Relaxed crystal structures

Zr3Ge2 (P4/mbm), relaxed in PBEsol:
{"group": "P4/mbm", "cell": {"a": 7.159, "c": 3.689}, "sites": [["Zr", "2a", 0, 0, 0], ["Zr", "4h", 0.1718, 0.6718, 0.5], ["Ge", "4g", 0.3716, 0.8716, 0]]}
